Relaxed surfaces of PdMn3F8 (Cmmm)

Miller indices refer to the conventional cell with roughly a = 6.9 Å, b = 6.9 Å, c = 6.7 Å. A slab's termination, or an adsorbate's site, needn't be the most stable one. Unless it was free, the lattice is the bulk crystal's, which may come from another functional.

A (100) slab (24 F, 9 Mn and 3 Pd atoms, net moment 9 μB), relaxed in r2SCAN+U:
36
Lattice="6.6219 0 0 0 6.9593 0 0 0 23.9665" pbc="T T F"
F 0 0 7.257
F 3.311 0 7.263
Mn 1.659 0 8.412
Mn 4.963 0 8.412
F 1.723 2.144 8.421
F 4.899 2.144 8.421
Pd 0 3.48 8.449
F 1.723 4.815 8.421
F 4.899 4.815 8.421
Mn 3.311 3.48 8.617
F 0 0 9.812
F 3.311 0 9.871
F 0 3.48 10.65
F 3.311 3.48 10.664
Pd 0 0 11.983
Mn 3.311 0 11.983
F 1.692 1.408 11.983
F 4.929 1.408 11.983
Mn 1.634 3.48 11.983
Mn 4.988 3.48 11.983
F 1.692 5.551 11.983
F 4.929 5.551 11.983
F 0 3.48 13.316
F 3.311 3.48 13.303
F 3.311 0 14.096
F 0 0 14.155
Mn 3.311 3.48 15.35
F 1.723 2.144 15.545
F 4.899 2.144 15.545
Pd 0 3.48 15.517
F 1.723 4.815 15.545
F 4.899 4.815 15.545
Mn 1.659 0 15.554
Mn 4.963 0 15.554
F 0 0 16.71
F 3.311 0 16.703

A (112) slab (32 F, 12 Mn and 4 Pd atoms, net moment 16 μB), relaxed in r2SCAN+U:
48
Lattice="4.9216 0 0 -0.0026 11.8634 0 0 0 24.239" pbc="T T F"
F 4.038 2.409 7.272
F 3.561 5.241 7.315
F 3.929 8.258 7.335
F 3.563 11.297 7.312
Pd 0.088 4.018 7.922
Mn 2.664 1.062 8.037
Mn 2.657 6.895 8.098
Mn 4.844 9.906 8.074
F 1.538 2.788 8.661
F 1.011 5.689 8.717
F 1.061 11.673 8.708
F 1.507 8.656 8.777
F 3.365 1.275 9.97
F 3.411 7.146 10.021
F 3.981 10.032 9.977
F 3.897 4.273 10.225
Pd 0.042 0.001 10.704
Mn 2.411 3.026 10.731
Mn 2.411 8.882 10.741
Mn 0.018 5.904 10.794
F 0.934 1.807 11.498
F 0.914 7.687 11.546
F 1.561 4.776 11.567
F 1.592 10.637 11.564
F 4.006 0.093 12.693
F 3.36 3.004 12.672
F 3.987 5.972 12.741
F 3.326 9.007 12.675
Mn 4.903 1.876 13.445
Mn 2.51 4.754 13.508
Pd 4.879 7.779 13.535
Mn 2.507 10.761 13.498
F 1.023 3.506 14.014
F 1.509 0.634 14.218
F 1.555 6.505 14.269
F 0.937 9.611 14.262
F 3.909 2.091 15.522
F 3.857 7.97 15.531
F 3.411 10.987 15.462
F 3.382 4.991 15.578
Mn 2.263 0.885 16.141
Mn 2.257 6.718 16.202
Mn 0.073 9.737 16.165
Pd 4.833 3.762 16.317
F 1.36 2.538 16.924
F 1.355 8.347 16.927
F 0.988 11.386 16.904
F 0.882 5.371 16.967

A (110) slab (24 F, 9 Mn and 3 Pd atoms, net moment 11 μB), relaxed in r2SCAN+U with the first 16 atoms held:
36
Lattice="4.9216 0 0 0 6.6219 0 0 0 28.5327" pbc="T T F"
F 3.937 1.698 11.549
F 3.937 4.924 11.549
F 1.53 0 12.094
F 1.498 3.311 12.062
Mn 2.461 1.666 13.025
Mn 2.461 4.956 13.025
F 3.393 0 13.956
F 3.425 3.311 13.988
F 0.986 1.698 14.501
F 0.986 4.924 14.501
Pd 0.001 0 15.486
Mn 0.001 3.311 15.486
F 3.938 1.698 16.471
F 3.938 4.924 16.471
F 1.532 0 17.016
F 1.499 3.311 16.983
F 1.762 0 7.117
F 1.816 3.311 7.09
Mn 2.42 1.658 8.077
Mn 2.42 4.964 8.077
F 3.481 0 8.969
F 3.515 3.311 9.004
F 1.013 1.7 9.597
F 1.013 4.921 9.597
Pd 0.009 0 10.562
Mn 4.919 3.311 10.565
Mn 2.481 1.642 17.949
Mn 2.481 4.98 17.949
F 3.331 0 18.831
F 3.406 3.311 19.005
F 1.047 1.653 19.528
F 1.047 4.969 19.528
Pd 0.333 0 20.542
Mn 4.857 3.311 20.465
F 4.475 1.57 21.508
F 4.475 5.052 21.508

A (010) slab (24 F, 9 Mn and 3 Pd atoms, net moment 9 μB), relaxed in r2SCAN+U:
36
Lattice="6.6219 0 0 0 6.9612 0 0 0 24.0255" pbc="T T F"
F 1.662 0 7.219
F 4.96 0 7.219
Mn 3.311 0 8.398
F 0 2.22 8.437
F 3.311 2.201 8.399
F 0 4.741 8.437
F 3.311 4.76 8.399
Pd 0 0 8.518
Mn 1.663 3.481 8.576
Mn 4.959 3.481 8.576
F 1.741 0 9.932
F 4.881 0 9.932
F 1.696 3.481 10.622
F 4.926 3.481 10.622
Mn 1.675 0 12.013
Mn 4.947 0 12.013
F 0 1.328 12.013
F 3.311 1.391 12.013
Pd 0 3.481 12.013
Mn 3.311 3.481 12.013
F 0 5.633 12.013
F 3.311 5.57 12.013
F 1.696 3.481 13.404
F 4.926 3.481 13.404
F 1.741 0 14.093
F 4.881 0 14.093
Mn 1.663 3.481 15.45
Mn 4.959 3.481 15.45
Pd 0 0 15.507
Mn 3.311 0 15.628
F 0 2.22 15.588
F 3.311 2.201 15.627
F 0 4.741 15.588
F 3.311 4.76 15.627
F 1.662 0 16.806
F 4.96 0 16.806
